Relaxed surfaces of RuBi2O6 (C2/c)

Miller indices refer to the conventional cell with roughly a = 12.1 Å, b = 14.8 Å, c = 5.5 Å, beta = 106.0°. A slab's termination, or an adsorbate's site, needn't be the most stable one. Unless it was free, the lattice is the bulk crystal's, which may come from another functional.

A (010) slab (16 Bi, 48 O and 8 Ru atoms), relaxed in r2SCAN:
72
Lattice="5.4915 0 0 -3.173 11.6311 0 0 0 29.623" pbc="T T F"
O -1.951 7.535 7.018
O 1.667 4.947 7.09
O 1.804 2.278 7.311
O 1.214 8.916 7.445
Bi -0.335 6.076 8.126
Ru 2.027 3.642 8.261
Ru 2.591 8.141 8.342
Bi 1.43 11.201 8.298
O 3.647 4.334 8.666
O -2.556 9.756 9.091
O 1.407 7.05 9.205
O 0.697 4.315 9.316
O 0.069 0.936 9.608
O -1.481 7.228 9.56
O 0.086 10.884 9.789
O 2.51 2.41 9.856
Bi 4.564 2.874 10.85
Bi 1.762 0.666 10.855
Bi 0.038 8.727 11.076
Bi 2.475 5.82 11.262
O -1.182 4.693 11.957
O 0.643 6.854 11.989
O 1.884 9.365 12.173
O 0.555 1.994 12.36
O 3.187 2.043 12.396
O -1.005 9.564 12.697
O 3.394 7.034 12.768
O 1.598 4.542 12.854
Bi -0.25 5.733 13.515
Ru 1.821 2.764 13.611
Ru 2.951 8.758 13.593
Bi 0.771 11.536 13.626
O 2.066 1.028 14.401
O 2.63 10.473 14.367
O 1.462 8.119 14.618
O 0.455 3.39 14.805
O 3.201 3.39 14.812
O -1.284 8.119 15.005
O 4.812 1.027 15.214
O -0.116 10.473 15.25
Ru 4.566 2.763 16.005
Ru 0.205 8.759 16.029
Bi -1.974 11.538 15.99
Bi 2.497 5.734 16.105
O -1.147 4.542 16.763
O 0.651 7.037 16.856
O 1.739 9.569 16.925
O 0.441 2.042 17.219
O 3.301 1.992 17.256
O -0.863 9.368 17.448
O 3.391 6.854 17.63
O 1.564 4.692 17.662
Bi -0.27 5.818 18.358
Bi 2.783 8.727 18.543
Bi 4.508 0.661 18.76
Bi 1.818 2.871 18.766
O -0.236 2.405 19.759
O -2.659 10.881 19.828
O 2.817 0.932 20.008
O 1.266 7.223 20.061
O 3.443 4.31 20.303
O -1.339 7.045 20.416
O 0.191 9.749 20.527
O 0.901 4.328 20.952
Ru -0.155 8.135 21.278
Bi -1.314 11.198 21.318
Ru -0.719 3.635 21.356
Bi 2.411 6.071 21.494
O -1.531 8.913 22.174
O 4.55 2.27 22.305
O -1.079 4.937 22.529
O 0.794 7.529 22.603

A (110) slab (32 Bi, 96 O and 16 Ru atoms), relaxed in r2SCAN with the first 72 atoms held:
144
Lattice="5.4915 0 0 -3.173 18.7939 0 0 0 32.2517" pbc="T T F"
O 3.486 0.606 11.796
O 1.899 10.003 11.796
O 0.874 0.214 12.039
O -0.713 9.611 12.039
O 1.445 6.984 12.107
Bi 3.112 8.298 12.073
O -0.142 16.381 12.107
Bi 1.525 17.695 12.073
O 4.324 6.592 12.351
O 2.738 15.989 12.351
O 0.645 4.634 12.67
O -0.941 14.031 12.67
Bi -0.214 2.675 12.801
Bi -1.8 12.072 12.801
O 3.391 3.937 13.22
O 1.805 13.334 13.22
Ru 0.343 6.302 13.588
Ru -1.244 15.699 13.588
O 2.795 8.764 14.076
O 1.208 18.161 14.076
Bi 2.532 0.621 14.419
Bi 0.946 10.018 14.419
O 0.054 7.997 14.5
O -1.533 17.394 14.5
O 1.883 5.92 14.695
O 0.297 15.317 14.695
O -0.862 5.605 14.943
O -2.449 15.002 14.943
O 1.578 3.168 15.048
O -0.008 12.565 15.048
Ru 3.089 4.439 15.055
Ru 1.502 13.836 15.055
O 4.191 2.84 15.372
O 2.604 12.237 15.372
O 0.683 0.662 15.719
O -0.903 10.059 15.719
Bi 3.691 8.157 15.886
Bi 2.105 17.554 15.886
O 3.424 0.07 16.366
O 1.837 9.467 16.366
Bi 0.366 2.5 16.641
Bi -1.22 11.897 16.641
O 2.8 4.929 16.917
O 1.213 14.326 16.917
Bi 0.946 6.239 17.397
Bi -0.641 15.636 17.397
O 0.049 4.337 17.564
O -1.538 13.734 17.564
O 2.033 2.159 17.911
O 0.446 11.556 17.911
Ru 3.135 0.56 18.227
O 4.645 1.831 18.235
Ru 1.548 9.957 18.227
O 3.059 11.228 18.235
O 0.008 8.791 18.34
O -1.578 18.188 18.34
O 2.754 8.476 18.587
O 1.167 17.873 18.587
O -0.908 6.4 18.783
O -2.495 15.797 18.783
Bi 3.691 4.378 18.863
Bi 2.105 13.775 18.863
O 1.842 5.632 19.207
O 0.256 15.029 19.207
Ru -1.197 8.094 19.695
Ru -2.784 17.491 19.695
O 2.833 1.062 20.063
O 1.246 10.459 20.063
Bi 0.946 2.324 20.481
Bi -0.641 11.721 20.481
O 0.087 0.365 20.613
O -1.5 9.762 20.613
O 4.675 2.827 7.38
O 3.088 12.224 7.38
Bi 2.131 4.552 7.566
Bi 0.545 13.949 7.566
O 4.244 7.251 7.671
O 2.657 16.648 7.671
O 1.499 6.514 8.011
O -0.087 15.911 8.011
Bi 2.55 8.392 8.179
Bi 0.964 17.789 8.179
O 3.649 4.557 8.964
O 2.063 13.954 8.964
Ru 4.783 2.763 9.109
O 0.85 3.985 9.118
Ru 3.196 12.161 9.109
O -0.736 13.382 9.118
O 3.169 1.685 9.27
O 1.582 11.082 9.27
Bi -0.329 6.585 9.429
Bi -1.916 15.982 9.429
O 0.344 1.326 9.497
O -1.242 10.723 9.497
O 0.616 8.646 9.655
O -0.971 18.043 9.655
O 3.278 7.771 10.055
O 1.692 17.168 10.055
Ru 2.013 0.896 10.566
Ru 0.426 10.293 10.566
O 4.451 3.32 10.922
O 2.864 12.717 10.922
Bi 2.506 4.571 11.354
Bi 0.92 13.968 11.354
O 1.682 2.566 11.509
O 0.096 11.963 11.509
O 0.287 7.849 20.938
O -1.3 17.247 20.938
O 3.134 7.521 21.115
O 1.548 16.917 21.115
O -0.388 4.619 21.195
O -1.974 14.015 21.195
Bi 1.458 6.067 21.304
Bi -0.129 15.464 21.304
O 2.574 3.844 21.416
O 0.988 13.241 21.416
Bi 3.697 0.162 21.769
Bi 2.111 9.559 21.769
O 4.721 2.194 22.104
O 3.134 11.591 22.104
Ru 3.992 3.943 22.542
Ru 2.405 13.34 22.542
O 1.721 1.516 22.577
O 0.135 10.913 22.577
O 3.336 5.74 23.1
O 1.749 15.137 23.099
O 0.365 3.826 23.663
Bi -1.024 7.519 23.748
O -1.221 13.223 23.662
Bi -2.61 16.916 23.747
O 0.923 6.758 23.842
O -0.664 16.155 23.841
Ru 0.599 2.038 23.896
Ru -0.987 11.435 23.896
O 3.392 3.515 24.163
O 1.806 12.913 24.163
O 5.006 0.741 24.252
O 3.42 10.139 24.253
Bi 2.172 5.409 25.005
Bi 0.586 14.805 25.004
O 1.586 2.106 25.3
O 0 11.503 25.3
O 3.674 6.781 25.514
O 2.089 16.177 25.513

A (10-1) slab (32 Bi, 96 O and 16 Ru atoms), relaxed in r2SCAN with the first 56 atoms held:
144
Lattice="11.8599 0 0 0 14.7625 0 0 0 25.2845" pbc="T T F"
O 11.409 7.825 10.67
O 5.396 9.334 10.654
O 11.326 12.81 10.654
O 5.479 14.318 10.67
Bi 0.805 1.221 11.296
Bi 6.735 1.176 11.296
Bi 3.77 3.691 11.296
Bi 9.7 3.691 11.296
Bi 0.805 6.205 11.296
Bi 6.735 6.16 11.296
Ru 3.721 8.567 11.282
Ru 9.749 8.567 11.31
Bi 6.735 10.972 11.296
Bi 0.805 11.172 11.296
Ru 3.819 13.577 11.31
Ru 9.651 13.577 11.282
O 2.061 7.825 11.921
O 8.075 9.334 11.938
O 2.145 12.81 11.938
O 7.991 14.318 11.921
O 2.006 2.818 11.971
O 7.936 4.563 11.971
O 3.21 10.019 12.508
O 9.14 12.125 12.508
O 3.434 0.2 12.616
O 9.115 2.179 12.649
O 3.185 5.202 12.649
O 9.364 7.181 12.616
O 10.822 9.56 12.636
O 4.892 12.583 12.636
O 4.643 7.582 12.669
O 10.573 14.562 12.669
O 4.867 2.638 12.777
O 10.797 4.743 12.777
O 0.003 1.953 13.346
O 5.932 5.428 13.346
O 6.071 10.199 13.314
O 0.141 11.945 13.314
O 6.016 0.444 13.363
O 0.086 6.937 13.363
Ru 4.356 1.186 14.002
Ru 10.188 1.186 13.975
Bi 1.342 3.59 13.989
Bi 7.272 3.791 13.989
Ru 4.258 6.195 13.975
Ru 10.286 6.195 14.002
Bi 1.342 8.558 13.989
Bi 7.272 8.603 13.989
Bi 4.307 11.072 13.989
Bi 10.237 11.072 13.989
Bi 1.342 13.541 13.989
Bi 7.272 13.586 13.989
O 8.528 0.444 14.614
O 2.681 1.953 14.631
O 8.611 5.428 14.631
O 2.598 6.937 14.614
O 8.587 0.679 7.182
O 2.657 6.702 7.182
O 3.334 2.525 7.462
O 9.264 4.856 7.462
O 8.186 7.407 7.453
O 2.256 14.737 7.453
O 4.913 9.722 7.679
O 10.843 12.422 7.679
O 4.847 0.391 7.915
O 10.777 6.99 7.915
O 10.667 2.036 7.976
O 4.737 5.345 7.976
Ru 3.127 1.124 8.435
Ru 9.057 6.258 8.435
Bi 3.361 10.997 8.49
Bi 9.291 11.147 8.49
Bi 0.093 3.537 8.624
Bi 6.023 3.844 8.624
Ru 9.133 1.226 8.695
Ru 3.203 6.155 8.695
Bi 0.13 8.426 8.681
Bi 6.233 8.594 8.706
Bi 0.303 13.55 8.706
Bi 6.06 13.718 8.681
O 1.463 1.909 9.244
O 7.393 5.472 9.244
O 7.306 10.336 9.232
O 1.376 11.808 9.232
O 7.425 0.461 9.353
O 1.495 6.921 9.353
O 8.524 2.7 9.655
O 2.594 4.681 9.655
O 4.426 2.331 9.843
O 10.355 5.05 9.843
O 10.096 0.206 9.885
O 4.166 7.176 9.885
O 2.74 9.553 9.928
O 10.326 9.909 9.923
O 4.396 12.235 9.923
O 8.67 12.59 9.928
O 8.835 7.493 10.044
O 2.906 14.651 10.044
O 11.458 2.822 10.613
O 5.528 4.559 10.613
O 8.479 10.203 14.671
O 2.549 11.94 14.671
O 11.102 0.112 15.24
O 5.172 7.27 15.24
O 5.337 2.172 15.356
O 9.611 2.528 15.362
O 3.682 4.853 15.362
O 11.267 5.209 15.356
O 9.841 7.587 15.4
O 3.652 9.712 15.441
O 9.582 12.431 15.441
O 3.911 14.557 15.4
O 11.413 10.082 15.63
O 5.483 12.062 15.63
O 0.652 7.842 15.931
O 6.582 14.302 15.931
O 6.614 9.291 16.04
O 0.684 12.853 16.04
O 0.771 2.955 16.053
O 6.701 4.426 16.053
Bi 7.947 1.045 16.604
Bi 1.844 1.213 16.579
Bi 7.774 6.169 16.579
Bi 2.017 6.336 16.604
Ru 10.804 8.608 16.589
Ru 4.874 13.536 16.589
Bi 7.984 10.918 16.66
Bi 2.054 11.225 16.66
Bi 4.716 3.616 16.794
Bi 10.646 3.765 16.794
Ru 4.95 8.505 16.849
Ru 10.88 13.639 16.849
O 9.27 9.417 17.308
O 3.34 12.726 17.308
O 3.23 7.773 17.369
O 9.16 14.371 17.369
O 3.164 2.341 17.606
O 9.094 5.04 17.606
O 11.751 0.025 17.832
O 5.821 7.356 17.832
O 4.744 9.906 17.822
O 10.673 12.237 17.822
O 11.35 8.06 18.102
O 5.42 14.084 18.102

A (001) slab (32 Bi, 96 O and 16 Ru atoms), relaxed in r2SCAN with the first 54 atoms held:
144
Lattice="12.0561 0 0 0 14.7625 0 0 0 25.0558" pbc="T T F"
O 7.234 0.444 11.49
O 1.135 2.818 11.51
O 7.301 5.428 11.542
O 1.206 7.825 11.49
O 7.163 10.199 11.51
O 1.273 12.81 11.542
Ru 9.004 1.186 11.66
Bi 3.014 3.691 11.694
Ru 9.08 6.195 11.728
Ru 2.976 8.567 11.66
Bi 9.042 11.072 11.694
Ru 3.052 13.577 11.728
O 10.783 1.953 11.846
O 4.755 9.334 11.846
O 4.894 4.563 11.878
O 10.851 6.937 11.898
O 10.922 11.945 11.878
O 4.823 14.318 11.898
O 8 2.638 12.528
O 1.972 10.019 12.528
O 1.887 5.202 12.643
O 7.915 12.583 12.643
O 2.123 0.2 12.724
O 8.151 7.582 12.724
Bi 5.667 1.176 13.018
Bi 11.695 3.59 13.018
Bi 5.667 6.16 13.018
Bi 11.695 8.558 13.018
Bi 5.667 10.972 13.018
Bi 11.695 13.541 13.018
O 9.21 0.2 13.313
O 3.182 7.582 13.313
O 9.447 5.202 13.394
O 3.419 12.583 13.394
O 3.334 2.638 13.509
O 9.362 10.019 13.509
O 0.483 6.937 14.139
O 6.511 14.318 14.139
O 0.55 1.953 14.191
O 6.44 4.563 14.159
O 6.578 9.334 14.191
O 0.412 11.945 14.159
Bi 8.319 3.691 14.343
Ru 2.253 6.195 14.309
Bi 2.291 11.072 14.343
Ru 8.281 13.577 14.309
Ru 2.329 1.186 14.377
Ru 8.357 8.567 14.377
O 4.1 0.444 14.547
O 10.199 2.818 14.527
O 4.033 5.428 14.494
O 10.128 7.825 14.547
O 4.171 10.199 14.527
O 10.061 12.81 14.494
Bi 0.502 7.743 7.326
O 3.355 5.577 7.355
O 10.195 8.954 7.359
O 1.582 9.505 7.395
Bi 7.125 6.305 7.594
O 9.796 12.522 7.72
Bi 1.671 3.913 7.91
O 9.323 6.483 7.919
O 3.854 14.758 7.904
O 4.548 2.763 7.956
O 0.017 5.382 8.038
O 6.27 12.793 7.995
O 10.736 0.368 8.133
Bi 7.542 11.212 8.06
Bi 7.735 1.542 8.215
Bi 3.456 10.079 8.176
O 4.5 7.982 8.279
O 7.664 8.414 8.334
Bi 1.714 13.86 8.295
O 7.67 4.392 8.403
Bi 10.106 4.379 8.562
O 2.152 1.88 8.772
Ru 9.556 8.263 8.833
O 2.215 11.927 8.805
O 8.223 14.401 8.798
Ru 3.995 1.446 8.921
Ru 3.694 6.436 8.91
O 1.898 7.126 8.892
Ru 10.059 13.741 8.941
O 11.906 3.06 9.036
O 5.873 10.344 9.131
O 5.957 0.897 9.163
O 5.616 5.792 9.163
O 11.473 7.797 9.2
O 11.903 13.062 9.273
O 2.668 4.689 9.75
O 8.719 2.226 9.94
O 8.527 12.134 9.904
Bi 6.437 13.63 10.027
O 2.678 9.651 10.095
O 9.745 9.659 10.064
O 2.632 14.581 10.126
Bi 0.199 1.404 10.225
Bi 6.45 4.009 10.213
Bi 6.213 8.634 10.247
Bi 0.714 11.202 10.249
O 8.75 7.232 10.255
Bi 0.414 6.216 10.366
O 10.043 4.89 10.634
O 4.161 2.166 10.676
O 3.84 7.169 10.749
O 10.027 14.504 10.728
O 3.829 12.271 10.865
O 7.213 2.006 15.084
O 7.222 12.191 15.302
O 1.204 4.897 15.36
O 7.35 7.208 15.448
O 1.367 14.548 15.43
Bi 10.556 10.959 15.531
Bi 11.015 6.129 15.563
O 1.064 9.616 15.594
Bi 5.129 13.576 15.634
Bi 4.597 3.5 15.675
Bi 5.165 8.686 15.735
O 8.52 14.563 15.842
Bi 10.964 1.296 15.858
O 2.666 2.279 15.994
O 2.634 7.26 15.968
O 8.665 9.675 15.954
O 8.64 4.694 16.254
O 2.606 12.06 16.281
Ru 7.433 1.307 16.79
Ru 1.5 8.365 16.832
Ru 7.896 6.223 16.922
Ru 1.908 13.617 16.913
O 11.861 2.655 17.025
O 0.019 7.386 17.066
O 5.86 10.006 17.053
O 6.269 14.671 17.091
Bi 1.647 3.802 17.193
O 3.714 4.499 17.189
Bi 7.679 11.265 17.183
O 9.766 11.815 17.194
O 9.05 1.749 17.306
O 9.437 6.986 17.277
O 3.41 14.398 17.342
O 6.383 2.57 17.414
O 0.74 13.575 18.119
O 6.775 6.151 18.161
O 2.207 8.954 18.234
